Relaxed surfaces of CsAlSiZr2Te2 (I-4m2)

Miller indices refer to the conventional cell with roughly a = 3.9 Å, c = 23.3 Å. A slab's termination, or an adsorbate's site, needn't be the most stable one. Unless it was free, the lattice is the bulk crystal's, which may come from another functional.

A (001) slab (2 Al, 2 Cs, 2 Si, 4 Te and 4 Zr atoms), relaxed in r2SCAN+rVV10:
14
Lattice="5.334 0 0 0 5.334 0 0 0 29.0241" pbc="T T F"
Cs 0 0 8.31
Te 2.667 0 10.997
Te 0 2.667 11.003
Zr 2.667 2.667 12.307
Zr 0 0 12.35
Al 1.347 1.333 14.512
Si 4.007 1.333 14.512
Si 1.327 4 14.512
Al 3.987 4 14.512
Zr 2.667 0 16.717
Zr 0 2.667 16.674
Te 0 0 18.021
Te 2.667 2.667 18.027
Cs 0 2.667 20.714
